Relaxed surfaces of Ni4Sc3Al (R-3m)

Miller indices refer to the conventional cell with roughly a = 4.4 Å, c = 21.3 Å. A slab's termination, or an adsorbate's site, needn't be the most stable one. Unless it was free, the lattice is the bulk crystal's, which may come from another functional.

A (01-18) slab (5 Al, 20 Ni and 15 Sc atoms), relaxed in r2SCAN:
40
Lattice="4.3442 0 0 0 12.3095 0 0 0 23.7673" pbc="T T F"
Sc 2.172 6.119 7.376
Sc 2.172 9.336 7.353
Sc 2.172 0.182 7.468
Ni 0 7.787 7.706
Ni 0 1.749 7.818
Al 2.172 3.132 7.763
Ni 0 4.443 7.755
Ni 0 10.945 7.775
Ni 2.172 7.842 9.606
Ni 2.172 10.893 9.584
Al 0 0.076 9.718
Ni 2.172 1.469 9.701
Ni 2.172 4.751 9.691
Sc 0 6.25 9.657
Sc 0 9.386 9.743
Sc 0 3.099 9.799
Sc 2.172 12.252 11.829
Ni 0 1.458 11.853
Sc 2.172 3.155 11.884
Ni 0 4.853 11.914
Sc 2.172 6.368 11.938
Ni 0 7.85 11.874
Al 2.172 9.31 11.884
Ni 0 10.77 11.893
Sc 0 3.211 13.968
Al 0 6.235 14.049
Sc 0 9.234 14.024
Sc 0 0.061 14.111
Ni 2.172 1.559 14.076
Ni 2.172 4.842 14.066
Ni 2.172 7.727 14.183
Ni 2.172 10.778 14.162
Ni 0 4.562 15.95
Ni 0 1.868 16.012
Al 2.172 3.179 16.004
Ni 0 7.675 15.993
Ni 0 10.833 16.062
Sc 2.172 6.129 16.299
Sc 2.172 0.192 16.392
Sc 2.172 9.284 16.414

A (11-20) slab (5 Al, 20 Ni and 15 Sc atoms), relaxed in r2SCAN:
40
Lattice="7.5243 0 0 2.5081 7.1326 0 0 0 23.5883" pbc="T T F"
Sc 0 0 7.311
Sc 2.549 1.922 7.356
Sc 7.483 5.21 7.356
Ni 5.082 1.003 7.635
Al 5.016 3.566 7.623
Ni 4.95 6.13 7.635
Ni 7.443 2.643 7.715
Ni 2.589 4.49 7.715
Ni 1.245 0.95 9.497
Ni 8.788 6.182 9.497
Sc 3.762 0 9.563
Ni 3.684 2.677 9.64
Al 1.254 3.566 9.614
Ni 6.348 4.456 9.64
Sc 6.253 1.844 9.686
Sc 3.78 5.289 9.686
Sc 0 0 11.794
Ni 4.966 0.947 11.794
Sc 2.472 1.826 11.794
Ni 7.527 2.743 11.794
Al 5.016 3.566 11.794
Ni 2.505 4.39 11.794
Sc 7.56 5.307 11.794
Ni 5.067 6.186 11.794
Sc 6.253 1.844 13.902
Ni 3.684 2.677 13.949
Ni 6.348 4.456 13.949
Sc 3.78 5.289 13.902
Sc 3.762 0 14.025
Al 1.254 3.566 13.974
Ni 1.245 0.95 14.091
Ni 8.788 6.182 14.091
Ni 7.443 2.643 15.874
Ni 2.589 4.49 15.874
Ni 5.082 1.003 15.953
Al 5.016 3.566 15.965
Ni 4.95 6.13 15.953
Sc 2.549 1.922 16.232
Sc 7.483 5.21 16.232
Sc 0 0 16.277

A (21-31) slab (8 Al, 32 Ni and 24 Sc atoms), relaxed in r2SCAN with the first 24 atoms held:
64
Lattice="7.5607 0 0 -3.7441 10.8667 0 0 0 26.0808" pbc="T T F"
Ni 4.981 5.189 11.004
Al 2.532 4.346 11.176
Ni 0.084 3.502 11.348
Sc 4.961 2.578 11.537
Ni 2.544 1.745 11.707
Sc 0 0.868 11.885
Ni 1.273 10.858 12.064
Sc -1.145 10.026 12.234
Ni 3.733 9.101 12.423
Al 1.284 8.258 12.595
Ni -1.164 7.414 12.767
Sc 3.713 6.489 12.955
Ni 1.296 5.657 13.125
Sc -1.248 4.78 13.304
Ni 3.769 3.903 13.483
Sc 1.352 3.071 13.653
Ni 6.229 2.146 13.841
Al 3.78 1.303 14.014
Ni 1.332 0.459 14.186
Sc 2.465 10.401 14.374
Ni 0.048 9.568 14.544
Sc -2.496 8.692 14.723
Ni 2.521 7.815 14.902
Sc 0.104 6.982 15.072
Sc 7.427 -0.001 7.626
Ni 2.552 0.531 7.786
Sc -1.259 8.926 7.887
Ni 1.202 9.889 8.154
Ni 3.592 8.361 8.343
Al 1.246 7.392 8.493
Sc 3.677 5.636 8.61
Ni -1.126 6.45 8.739
Sc -1.24 3.847 8.92
Ni 1.217 4.919 9.125
Sc 1.413 2.224 9.341
Ni 3.849 3.038 9.419
Ni 6.26 1.254 9.583
Al 3.808 0.434 9.821
Ni -2.472 10.416 9.814
Sc 2.45 9.523 10.194
Ni -0.048 8.722 10.289
Sc -2.532 7.798 10.446
Ni 2.548 6.878 10.662
Sc 0.062 6.117 10.891
Al 2.553 5.23 15.432
Ni 5.006 6.12 15.39
Sc 5.035 3.457 15.734
Ni 0.107 4.422 15.723
Ni 2.568 2.62 15.918
Sc 0.053 1.779 16.109
Ni 5.042 0.808 16.353
Ni 3.671 10.011 16.62
Sc -1.177 10.811 16.698
Al 1.26 9.078 16.758
Ni -1.153 8.137 16.853
Ni 1.245 6.539 17.168
Sc 3.675 7.433 17.306
Ni 3.869 4.74 17.458
Sc -1.24 5.651 17.714
Ni 6.267 2.94 17.917
Sc 1.453 4.016 18.014
Al 3.826 2.277 18.078
Ni 1.301 1.576 18.205
Sc 6.318 0.431 18.519

A (12-38) slab (9 Al, 36 Ni and 27 Sc atoms), relaxed in r2SCAN:
72
Lattice="8.7199 0 0 -4.3285 10.6474 0 0 0 25.0294" pbc="T T F"
Sc 2.164 7.34 7.418
Sc 2.109 1.822 7.457
Sc 6.731 1.946 7.524
Ni 2.246 4.54 7.741
Al -2.123 7.134 7.74
Ni 6.477 4.591 7.82
Ni -2.306 9.639 7.829
Ni 2.57 9.884 7.849
Sc 0.104 10.551 8.524
Sc -0.029 5.268 8.591
Ni 4.469 2.656 8.732
Sc 4.419 5.409 8.726
Ni 0.022 7.93 8.815
Ni 4.378 8.073 8.776
Al 0.127 0.06 8.914
Ni 0.051 2.59 8.87
Ni 2.278 0.935 9.861
Ni 6.649 0.993 9.9
Ni 2.219 6.356 9.853
Sc 2.231 3.595 9.983
Al 6.593 3.573 10.034
Ni -2.188 6.158 10.09
Sc -2.184 8.865 10.065
Sc 2.297 8.96 10.099
Sc 4.504 1.824 11.189
Ni -0.023 4.436 11.193
Sc 0.039 7.086 11.25
Ni 0.104 9.856 11.222
Sc 0.001 1.764 11.295
Ni 4.47 4.506 11.251
Al 4.395 7.12 11.255
Ni 4.381 9.759 11.401
Sc 2.227 0.019 12.515
Al 6.587 0.019 12.515
Ni 2.361 2.725 12.493
Ni 6.579 2.667 12.475
Sc 6.53 5.298 12.543
Sc 2.315 5.388 12.487
Ni -2.235 7.961 12.537
Ni 2.267 8.018 12.555
Ni 4.465 0.927 13.629
Sc 0.124 8.922 13.734
Ni 0.022 0.83 13.808
Sc 0.087 3.6 13.78
Al 4.451 3.566 13.774
Ni 0.149 6.249 13.837
Ni 4.375 6.18 13.778
Sc 4.341 8.862 13.84
Sc 6.548 1.726 14.93
Ni 2.314 4.528 14.94
Sc 2.31 1.82 14.964
Sc -2.106 7.091 15.047
Al 2.253 7.113 14.996
Ni 2.197 9.692 15.13
Ni 6.627 4.33 15.177
Ni -2.152 9.75 15.168
Al -0.001 10.626 16.116
Ni 0.104 2.756 16.215
Ni 0.075 8.096 16.159
Ni 4.468 2.613 16.253
Sc 4.426 5.276 16.304
Ni 4.377 8.03 16.298
Sc 0.155 5.417 16.438
Sc 0.022 0.135 16.505
Ni 6.276 0.801 17.18
Ni 2.432 1.047 17.2
Ni 2.369 6.095 17.209
Al 2.249 3.552 17.289
Ni -2.12 6.146 17.288
Sc 2.115 8.74 17.505
Sc 6.682 3.346 17.611
Sc -1.983 8.863 17.572

A (12-32) slab (8 Al, 32 Ni and 24 Sc atoms), relaxed in r2SCAN:
64
Lattice="8.7199 0 0 -2.2271 9.4841 0 0 0 26.1527" pbc="T T F"
Sc 4.113 9.06 7.567
Sc 2.08 2.319 8.022
Ni 8.334 1.255 8.063
Ni 4.404 1.079 8.225
Al 6.384 2.544 8.338
Ni 4.256 3.784 8.647
Ni -0.083 3.827 8.692
Sc 6.547 5.438 8.695
Sc 2.086 5.578 8.695
Ni 4.294 7.107 9.245
Ni 0.019 6.914 9.44
Sc 6.631 8.53 9.363
Al 2.074 8.496 9.621
Ni 6.511 0.436 9.914
Ni 2.271 0.515 9.905
Sc -0.107 2.018 10.367
Sc 4.406 1.976 10.41
Ni 2.104 3.553 10.389
Ni 6.555 3.577 10.681
Al -0.025 4.977 10.936
Sc 4.338 5.008 10.885
Ni 6.562 6.448 11.193
Ni 2.135 6.458 11.199
Sc 4.282 8.022 11.642
Sc 0.024 7.955 11.683
Ni 6.466 9.456 11.993
Ni 2.181 9.463 12.106
Sc 2.156 1.513 12.39
Al 6.521 1.52 12.442
Ni 4.409 3.013 12.801
Ni -0.077 3.051 12.787
Sc 2.099 4.509 13.028
Sc 6.558 4.488 13.125
Ni 0.014 5.947 13.365
Ni 4.248 5.984 13.352
Al 2.136 7.478 13.711
Sc 6.501 7.484 13.763
Ni 4.249 9.018 14.047
Ni -0.036 9.026 14.16
Sc -0.087 1.043 14.469
Sc 4.375 0.976 14.51
Ni 2.095 2.55 14.96
Ni 6.522 2.54 14.954
Al -0.038 4.02 15.217
Sc 4.319 3.989 15.268
Ni 2.102 5.42 15.472
Sc 4.251 7.021 15.742
Ni 6.553 5.444 15.764
Sc 0.044 6.98 15.786
Ni 6.386 8.482 16.248
Ni 2.146 8.561 16.239
Al 6.583 0.501 16.531
Ni -0.082 2.083 16.713
Sc 2.026 0.468 16.79
Ni 4.363 1.89 16.907
Sc 6.571 3.42 17.458
Sc 2.11 3.559 17.458
Ni 0.021 5.17 17.46
Ni 4.401 5.214 17.506
Al 2.273 6.453 17.815
Ni 4.253 7.919 17.928
Sc 6.577 6.678 18.131
Ni 0.323 7.742 18.089
Sc 2.316 9.421 18.586

A (12-32) slab (8 Al, 32 Ni and 24 Sc atoms), relaxed in r2SCAN with the first 24 atoms held:
64
Lattice="8.7199 0 0 -2.2271 9.4841 0 0 0 25.839" pbc="T T F"
Al 2.133 8.489 10.986
Sc 6.493 8.489 10.986
Ni 2.237 0.458 11.328
Ni 6.514 0.515 11.341
Sc 4.418 1.95 11.679
Sc -0.09 2.051 11.703
Ni 6.534 3.486 12.04
Ni 2.091 3.543 12.053
Al -0.031 4.996 12.395
Sc 4.328 4.996 12.395
Ni 6.566 6.449 12.737
Ni 2.123 6.506 12.751
Sc 0.027 7.941 13.088
Sc 4.239 8.042 13.112
Ni 2.143 9.477 13.45
Ni 8.647 0.05 13.463
Sc 2.164 1.503 13.805
Al 6.524 1.503 13.805
Ni 4.401 2.956 14.147
Ni -0.042 3.013 14.16
Sc 6.582 4.448 14.498
Sc 2.074 4.549 14.522
Ni -0.021 5.984 14.859
Ni 4.256 6.041 14.873
Sc 4.478 2.836 7.55
Sc -0.144 3.046 7.552
Ni 2.073 4.502 8.045
Sc 4.299 5.982 8.01
Ni 6.524 4.465 8.089
Al -0.039 5.95 8.3
Ni 6.529 7.348 8.694
Sc 0.005 8.933 8.717
Ni 2.11 7.394 8.754
Sc 4.249 9.113 8.793
Ni 4.37 0.99 9.339
Ni -0.068 1.073 9.322
Sc 2.164 2.464 9.556
Al 6.518 2.514 9.658
Ni 4.377 3.983 9.808
Ni -0.062 3.94 9.918
Sc 2.086 5.509 10.322
Sc 6.559 5.469 10.323
Ni 4.266 7.07 10.503
Ni -0.006 7.046 10.64
Al 2.118 7.493 15.225
Sc 6.498 7.47 15.237
Ni 4.264 8.904 15.512
Ni -0.009 8.91 15.688
Sc 4.416 0.993 15.834
Sc -0.077 1.052 15.841
Ni 2.057 2.627 16.388
Ni 6.54 2.613 16.387
Al -0.035 4.03 16.581
Ni 2.105 5.519 16.745
Sc 4.316 3.957 16.812
Ni 6.556 5.469 16.794
Sc 0.03 6.932 17.426
Sc 4.233 7.067 17.417
Ni 2.142 8.632 17.471
Ni 6.497 8.628 17.495
Al 6.626 0.46 17.831
Ni -0.186 1.988 17.957
Sc 2.137 0.655 18.089
Ni 4.582 1.635 18.082

A (11-23) slab (10 Al, 40 Ni and 30 Sc atoms), relaxed in r2SCAN:
80
Lattice="7.5607 0 0 2.496 14.8402 0 0 0 25.2894" pbc="T T F"
Al 5.184 13.393 7.724
Sc 6.188 10.54 7.947
Sc 4.934 3.178 8.025
Ni 5.042 8.234 8.033
Ni 3.816 0.678 8.09
Sc 6.409 0.304 8.311
Sc 7.592 7.673 8.385
Ni 7.462 12.864 8.396
Ni 6.612 5.245 8.521
Sc 2.572 12.217 8.819
Ni 7.554 2.637 8.922
Sc 1.544 4.866 8.967
Ni 8.774 9.944 8.953
Ni 3.817 14.624 9.327
Ni 2.462 7.368 9.44
Al 2.519 2.087 9.607
Al 3.726 9.548 9.578
Ni 4.959 11.909 9.782
Sc 4.948 6.721 9.941
Ni 3.795 4.304 10.006
Sc 6.31 14.278 10.14
Ni 5.079 1.776 10.18
Ni 6.235 9.143 10.194
Sc 6.387 4.057 10.631
Sc 7.537 11.477 10.553
Ni 9.003 13.802 10.625
Ni 7.731 6.369 10.757
Sc 7.66 1.281 11.081
Sc 8.883 8.726 11.152
Ni 2.574 11.134 11.212
Ni 1.4 3.641 11.335
Al 2.538 5.938 11.601
Al 3.77 13.37 11.556
Ni 3.796 8.238 11.858
Ni 2.5 0.846 11.957
Sc 4.935 10.596 12.096
Sc 3.753 3.137 12.219
Ni 4.998 5.519 12.346
Ni 6.172 12.948 12.388
Sc 5.065 0.42 12.645
Sc 6.313 7.84 12.645
Ni 6.454 2.732 12.902
Ni 7.627 10.161 12.944
Sc 8.872 12.542 13.07
Sc 7.69 5.084 13.194
Ni 2.564 14.833 13.333
Ni 1.269 7.442 13.432
Al 1.294 2.31 13.734
Al 2.526 9.742 13.689
Ni 3.665 12.039 13.954
Ni 2.491 4.546 14.077
Sc 3.743 6.954 14.137
Sc 4.965 14.399 14.208
Ni 4.895 9.311 14.532
Ni 3.622 1.877 14.664
Sc 5.088 4.203 14.737
Sc 6.238 11.623 14.658
Sc 6.315 1.402 15.149
Ni 6.391 6.537 15.095
Ni 7.547 13.904 15.109
Sc 7.678 8.958 15.348
Ni 8.83 11.376 15.283
Ni 7.667 3.771 15.508
Al 1.339 6.131 15.712
Al 2.546 13.593 15.682
Ni 2.602 8.312 15.849
Ni 1.247 1.056 15.963
Ni 3.852 5.736 16.336
Sc 3.521 10.814 16.322
Ni 5.072 13.042 16.367
Sc 2.493 3.462 16.47
Ni 6.013 10.435 16.769
Ni 5.163 2.816 16.894
Sc 5.033 8.006 16.905
Sc 3.72 0.536 16.979
Ni 6.314 0.161 17.2
Sc 6.437 5.14 17.342
Ni 7.584 7.446 17.257
Sc 7.692 12.501 17.264
Al 7.442 2.287 17.565

A (13-44) slab (10 Al, 40 Ni and 30 Sc atoms), relaxed in r2SCAN:
80
Lattice="8.7199 0 0 -0.0629 13.0534 0 0 0 25.1718" pbc="T T F"
Ni 6.301 7.591 7.811
Ni 4.543 0.706 7.945
Sc 2.196 2.01 7.95
Sc 0.061 8.504 8.017
Sc 4.094 8.749 8.006
Al 6.496 2.155 8.228
Ni 4.314 3.412 8.631
Ni 8.676 3.464 8.726
Ni 6.388 10.062 8.654
Sc 6.593 5.063 8.779
Ni 2.09 10.133 8.787
Sc 8.602 11.616 8.778
Sc 2.077 5.187 8.852
Al 4.271 11.562 9.071
Ni 4.292 6.583 9.493
Ni 2.169 12.936 9.489
Ni 6.412 12.965 9.524
Ni 0.006 6.531 9.674
Sc 8.631 1.428 10.047
Sc 4.402 1.396 10.133
Sc 6.496 7.946 10.087
Al 2.106 7.984 10.1
Ni 2.088 3.005 10.375
Ni -0.005 9.44 10.455
Ni 4.227 9.409 10.505
Ni 6.588 2.97 10.61
Sc 4.355 4.378 10.983
Al 8.692 4.362 11.021
Sc 6.407 10.884 11.047
Sc 2.15 10.857 11.123
Ni 2.106 5.794 11.407
Ni 8.583 12.271 11.434
Ni 6.581 5.72 11.508
Ni 4.313 12.265 11.651
Sc 2.162 0.754 12.048
Al 6.543 0.731 12.06
Sc 0.024 7.194 12.145
Sc 4.228 7.268 12.063
Ni 8.662 2.205 12.527
Ni 4.415 2.185 12.586
Ni 2.16 8.69 12.645
Ni 6.406 8.71 12.586
Sc 2.078 3.701 13.027
Sc 6.593 3.627 13.109
Sc 8.659 10.141 13.123
Al 4.278 10.164 13.112
Ni 6.445 11.684 13.521
Ni 4.24 5.175 13.664
Ni 2.176 11.677 13.738
Ni -0.005 5.101 13.765
Sc 8.671 0.038 14.049
Sc 4.414 0.011 14.125
Al 2.129 6.533 14.151
Sc 6.466 6.517 14.189
Ni 4.233 7.926 14.562
Ni 2.107 1.455 14.717
Ni 6.594 1.486 14.667
Ni 0.013 7.89 14.797
Sc 6.419 9.499 15.039
Al -0.005 2.912 15.072
Sc 4.325 2.949 15.085
Sc 2.19 9.468 15.125
Ni 2.095 4.364 15.498
Ni 4.346 10.984 15.648
Ni 6.53 4.313 15.678
Ni 8.589 11.012 15.682
Al 6.488 12.386 16.101
Sc 0.025 5.708 16.32
Ni 0.011 0.763 16.385
Sc 4.228 5.833 16.393
Ni 2.145 7.432 16.445
Sc 2.156 12.333 16.394
Ni 4.433 0.833 16.518
Ni 6.507 7.483 16.541
Al 4.325 8.74 16.944
Sc 6.727 2.146 17.166
Sc 2.041 2.391 17.154
Sc 8.625 8.885 17.222
Ni 6.278 10.189 17.227
Ni 4.52 3.304 17.361

A (13-41) slab (10 Al, 40 Ni and 30 Sc atoms), relaxed in r2SCAN with the first 30 atoms held:
80
Lattice="9.7421 0 0 -0.9123 11.4812 0 0 0 25.1972" pbc="T T F"
Sc 8.773 0.745 10.708
Ni 1.006 2.577 10.839
Sc 2.882 4.318 10.964
Ni 4.964 6.251 11.103
Al 6.864 8.014 11.229
Ni 8.765 9.777 11.355
Sc 2.017 0.228 11.494
Ni 3.893 1.969 11.619
Sc 5.868 3.801 11.75
Ni 7.842 5.634 11.881
Sc -0.024 7.374 12.006
Ni 2.059 9.307 12.145
Al 3.959 11.07 12.271
Ni 6.771 1.352 12.398
Sc 8.854 3.285 12.536
Ni 0.988 5.026 12.661
Sc 2.962 6.858 12.792
Ni 4.936 8.69 12.924
Sc 6.812 10.431 13.048
Ni 0.065 0.882 13.187
Al 1.965 2.646 13.313
Ni 3.865 4.409 13.44
Sc 5.948 6.342 13.578
Ni 7.824 8.082 13.703
Sc 0.056 9.915 13.835
Ni 2.943 0.265 13.966
Sc 4.819 2.006 14.091
Ni 6.902 3.939 14.229
Al 8.802 5.702 14.356
Ni 0.96 7.465 14.482
Sc 6.687 2.953 7.575
Ni 4.884 1.048 7.902
Sc 0.699 6.469 7.857
Ni 8.86 4.457 8.121
Sc 0.11 2.278 8.196
Ni 3.141 8.385 8.248
Al 4.861 10.286 8.29
Ni 7.577 0.625 8.401
Sc 3.925 5.994 8.5
Ni 1.824 4.241 8.751
Sc 7.751 9.659 8.782
Ni 5.738 8.015 8.997
Ni 1.018 0.136 9.226
Al 2.931 1.903 9.186
Ni 4.825 3.601 9.274
Sc 6.963 5.646 9.332
Sc 1.042 9.202 9.531
Ni 8.848 7.368 9.665
Ni 2.909 11.016 9.762
Sc 5.785 1.234 10.03
Ni 7.821 3.122 9.995
Ni 1.931 6.726 10.119
Al 0.029 4.94 10.292
Sc 3.946 8.626 10.514
Ni 5.958 10.333 10.607
Sc 3.044 9.365 14.555
Ni 4.997 11.117 14.783
Sc 7.836 1.525 14.856
Ni 0.049 3.312 14.966
Sc 1.981 5.101 15.061
Al 5.898 8.762 15.314
Ni 4.014 6.943 15.403
Ni 7.781 10.544 15.436
Ni 2.867 2.646 15.683
Sc 1.03 0.867 15.858
Ni 6.814 6.384 15.921
Sc 4.872 4.418 16.058
Ni 1.217 9.965 16.117
Sc 8.684 8.168 16.236
Al 3.987 0.293 16.316
Ni 5.953 1.961 16.413
Ni 0.15 5.79 16.554
Sc 7.908 4.153 16.798
Ni 4.021 9.418 16.802
Ni 8.751 1.862 17.109
Sc 1.998 7.67 17.077
Al 1.025 3.513 17.23
Sc 5.947 11.131 17.195
Ni 2.829 5.318 17.322
Sc 5.128 7.184 17.639

A (21-31) slab (8 Al, 32 Ni and 24 Sc atoms), relaxed in r2SCAN with the first 24 atoms held:
64
Lattice="7.5607 0 0 -3.7441 10.8667 0 0 0 26.0786" pbc="T T F"
Sc -2.496 7.823 10.997
Ni 2.521 6.947 11.176
Sc 0.104 6.114 11.346
Ni 4.981 5.189 11.534
Al 2.532 4.346 11.707
Ni 0.084 3.502 11.879
Sc 4.961 2.578 12.067
Ni 2.544 1.745 12.237
Sc 0 0.868 12.416
Ni 1.273 10.858 12.595
Sc -1.145 10.026 12.765
Ni 3.733 9.101 12.953
Al 1.284 8.258 13.125
Ni -1.164 7.414 13.297
Sc 3.713 6.489 13.486
Ni 1.296 5.657 13.656
Sc -1.248 4.78 13.835
Ni 3.769 3.903 14.014
Sc 1.352 3.071 14.183
Ni 6.229 2.146 14.372
Al 3.78 1.303 14.544
Ni 1.332 0.459 14.716
Sc 2.465 10.401 14.905
Ni 0.048 9.568 15.075
Sc 4.803 1.636 7.784
Al 2.257 3.312 7.767
Ni 0.033 2.323 7.905
Sc 3.732 10.727 8.022
Ni 2.414 0.89 8.237
Sc -1.125 9.07 8.402
Ni 1.261 9.99 8.612
Ni 3.69 8.303 8.911
Al 1.301 7.427 8.997
Sc 3.744 5.681 9.109
Ni -1.119 6.606 9.245
Sc -1.195 3.972 9.433
Ni 1.379 4.814 9.495
Ni 3.772 3.051 9.754
Ni 6.166 1.314 9.963
Sc 1.253 2.129 10.04
Al 3.749 0.431 10.31
Ni -2.427 10.364 10.359
Sc 2.477 9.565 10.704
Ni 0.016 8.734 10.812
Sc -2.482 8.725 15.264
Ni 2.577 7.801 15.437
Sc 0.113 6.97 15.55
Al 2.567 5.235 15.875
Ni 5.046 6.142 15.857
Ni 0.113 4.374 16.259
Ni 2.499 2.62 16.363
Sc 4.963 3.455 16.408
Ni 5.061 0.747 16.656
Sc -0.007 1.721 16.773
Ni 3.707 9.996 17.017
Sc 2.632 0.047 17.13
Ni -1.093 8.286 17.333
Al 1.293 9.106 17.259
Ni 1.421 6.535 17.612
Ni 3.899 5.157 17.938
Sc 3.774 7.601 17.895
Sc -1.081 5.839 18.214
Ni -1 3.398 18.403
Sc 1.646 3.998 18.375

A (12-35) slab (8 Al, 32 Ni and 24 Sc atoms), relaxed in r2SCAN with the first 24 atoms held:
64
Lattice="7.5607 0 0 1.248 11.4256 0 0 0 25.5051" pbc="T T F"
Sc 3.713 8.679 10.766
Ni 2.521 6.332 10.957
Al 1.284 3.989 11.132
Ni 7.609 1.646 11.308
Sc 7.664 10.725 11.498
Ni 6.397 8.386 11.663
Sc 5.065 6.054 11.807
Ni 3.733 3.722 11.951
Sc 2.465 1.382 12.116
Ni 2.521 10.461 12.306
Al 1.284 8.118 12.482
Ni 7.609 5.776 12.657
Sc 6.416 3.428 12.848
Ni 5.149 1.089 13.013
Sc 5.065 10.183 13.157
Ni 3.733 7.851 13.3
Sc 2.465 5.512 13.465
Ni 1.273 3.164 13.656
Al 7.597 0.822 13.831
Ni 7.609 9.905 14.007
Sc 6.416 7.558 14.197
Ni 5.149 5.219 14.362
Sc 3.817 2.887 14.506
Ni 2.485 0.554 14.65
Sc 1.427 9.895 7.513
Sc 6.344 5.298 7.72
Ni 7.978 7.418 7.899
Sc 3.695 0.519 8.071
Ni 5.335 2.779 8.199
Al 2.679 7.204 8.53
Ni 3.689 9.579 8.488
Sc 7.796 2.453 8.714
Ni 1.154 5.028 8.775
Sc 6.26 9.149 8.891
Ni 6.347 0.102 9.032
Sc 3.664 4.497 9.291
Ni 5.006 6.833 9.349
Ni 2.551 2.139 9.745
Ni 1.288 9.057 9.884
Al 2.539 11.307 9.851
Ni 6.421 4.312 10.139
Sc 7.659 6.681 10.21
Sc 5.102 1.962 10.458
Ni 5.031 11.032 10.492
Sc 2.459 9.636 14.789
Al 7.594 4.947 15.066
Ni 1.273 7.243 15.1
Ni 6.382 2.665 15.278
Sc 5.164 0.241 15.436
Ni 5.115 9.362 15.719
Ni 2.447 4.774 15.914
Sc 3.836 7.097 16.01
Sc 1.294 2.372 16.281
Ni 1.31 11.361 16.375
Ni 6.418 6.573 16.485
Al 7.442 9.004 16.482
Ni 3.919 1.814 16.859
Sc 4.861 4.307 17.057
Ni 2.188 8.863 17.065
Ni 7.254 4.079 17.258
Sc 3.855 10.99 17.313
Sc 1.122 6.316 17.527
Al 6.305 1.788 17.621
Ni 6.564 10.997 17.641

A (13-41) slab (10 Al, 40 Ni and 30 Sc atoms), relaxed in r2SCAN with the first 30 atoms held:
80
Lattice="9.7421 0 0 -0.9123 11.4812 0 0 0 25.1834" pbc="T T F"
Ni 5.887 10.394 10.701
Sc 8.773 0.745 10.833
Ni 1.006 2.577 10.964
Sc 2.882 4.318 11.089
Ni 4.964 6.251 11.227
Al 6.864 8.014 11.354
Ni 8.765 9.777 11.48
Sc 2.017 0.228 11.619
Ni 3.893 1.969 11.744
Sc 5.868 3.801 11.875
Ni 7.842 5.634 12.006
Sc -0.024 7.374 12.131
Ni 2.059 9.307 12.27
Al 3.959 11.07 12.396
Ni 6.771 1.352 12.522
Sc 8.854 3.285 12.661
Ni 0.988 5.026 12.786
Sc 2.962 6.858 12.917
Ni 4.936 8.69 13.048
Sc 6.812 10.431 13.173
Ni 0.065 0.882 13.312
Al 1.965 2.646 13.438
Ni 3.865 4.409 13.565
Sc 5.948 6.342 13.703
Ni 7.824 8.082 13.828
Sc 0.056 9.915 13.959
Ni 2.943 0.265 14.091
Sc 4.819 2.006 14.215
Ni 6.902 3.939 14.354
Al 8.802 5.702 14.48
Sc 2.066 10.941 7.546
Sc 6.741 3.03 7.666
Ni 4.915 1.107 7.951
Sc 0.731 6.587 7.983
Ni 8.882 4.532 8.213
Ni 3.006 8.566 8.318
Sc 0.13 2.314 8.358
Al 4.872 10.309 8.368
Ni 7.572 0.687 8.526
Sc 3.908 6.059 8.6
Ni 1.832 4.303 8.862
Sc 7.776 9.688 8.889
Ni 5.739 8.038 9.125
Ni 1.096 0.082 9.25
Al 2.97 1.947 9.286
Ni 4.87 3.656 9.391
Sc 6.94 5.651 9.456
Ni 8.801 7.349 9.807
Sc 0.988 9.13 9.775
Ni 2.91 10.994 9.921
Sc 5.784 1.268 10.144
Ni 7.838 3.132 10.084
Ni 1.953 6.693 10.293
Al 0.022 4.942 10.404
Sc 3.946 8.629 10.625
Ni 0.939 7.535 14.739
Sc 3.05 9.371 14.664
Ni 5.002 11.133 14.899
Sc 7.822 1.515 14.963
Ni 0.037 3.287 15.048
Sc 1.949 5.084 15.166
Ni 4.039 6.997 15.513
Al 5.883 8.732 15.512
Ni 7.736 10.528 15.57
Ni 2.89 2.652 15.854
Ni 6.876 6.379 15.926
Sc 1.023 0.818 15.97
Sc 4.844 4.529 16.208
Ni 1.268 9.9 16.279
Al 3.968 0.331 16.44
Sc 8.725 8.18 16.391
Ni 5.924 2.027 16.52
Ni 0.154 5.782 16.717
Ni 3.932 9.539 16.842
Sc 7.896 4.13 16.89
Ni 8.71 1.812 17.206
Sc 2.12 7.583 17.203
Al 0.913 3.381 17.339
Sc 5.923 11.192 17.315
Ni 2.572 5.046 17.417

A (1 1 -2 12) slab (8 Al, 32 Ni and 24 Sc atoms), relaxed in r2SCAN:
64
Lattice="7.5243 0 0 2.5081 11.241 0 0 0 25.8917" pbc="T T F"
Ni 7.299 1.313 7.947
Ni 3.268 10.351 7.905
Sc 8.246 10.62 8.035
Sc 3.42 4.751 8.079
Sc 2.312 7.904 8.064
Al 5.054 2.202 8.494
Ni 2.668 2.558 9.05
Ni 1.295 5.781 9.028
Ni 7.556 8.486 9.143
Ni 3.675 0.201 9.206
Sc 7.625 3.388 9.242
Sc 6.258 6.26 9.252
Sc 5.001 9.126 9.423
Al 1.277 0.612 9.732
Ni 3.723 6.794 10.044
Ni 4.97 4.115 10.062
Ni 2.439 9.58 10.126
Ni 6.315 0.899 10.196
Sc 2.469 4.504 10.886
Al 7.5 10.12 10.944
Sc 8.773 7.394 11.015
Sc 3.791 1.675 11.115
Ni 7.434 5.167 11.475
Ni 6.209 7.943 11.487
Ni 1.244 2.232 11.625
Ni 5.037 10.614 11.61
Sc 6.312 2.876 12.081
Sc 5.024 5.788 12.234
Al 3.784 8.463 12.194
Sc 2.546 11.148 12.253
Ni 5.084 0.393 12.903
Ni 2.53 6.257 12.948
Ni 8.756 8.998 12.944
Ni 3.694 3.622 12.989
Sc 1.216 4.108 13.638
Al 7.503 6.793 13.698
Sc 6.263 9.468 13.658
Sc 2.467 1.139 13.811
Ni 7.534 1.783 14.267
Ni 6.25 4.642 14.282
Ni 5.078 7.313 14.405
Ni 3.853 10.089 14.417
Sc 4.987 2.34 14.776
Al 3.786 5.136 14.948
Sc 2.513 7.862 14.877
Sc 8.817 10.752 15.005
Ni 2.463 3.116 15.696
Ni 1.323 5.676 15.766
Ni 7.563 8.462 15.847
Ni 6.316 11.141 15.829
Al 7.502 3.403 16.16
Sc 6.286 6.13 16.469
Sc 1.154 0.627 16.65
Sc 5.029 8.996 16.64
Ni 5.104 3.814 16.686
Ni 3.73 6.77 16.749
Ni 6.11 1.457 16.842
Ni 2.468 9.474 16.864
Al 3.725 1.813 17.398
Sc 8.974 7.352 17.828
Sc 7.867 10.505 17.813
Ni 1.479 2.702 17.944
Sc 3.041 4.636 17.856
Ni 8.019 4.905 17.987
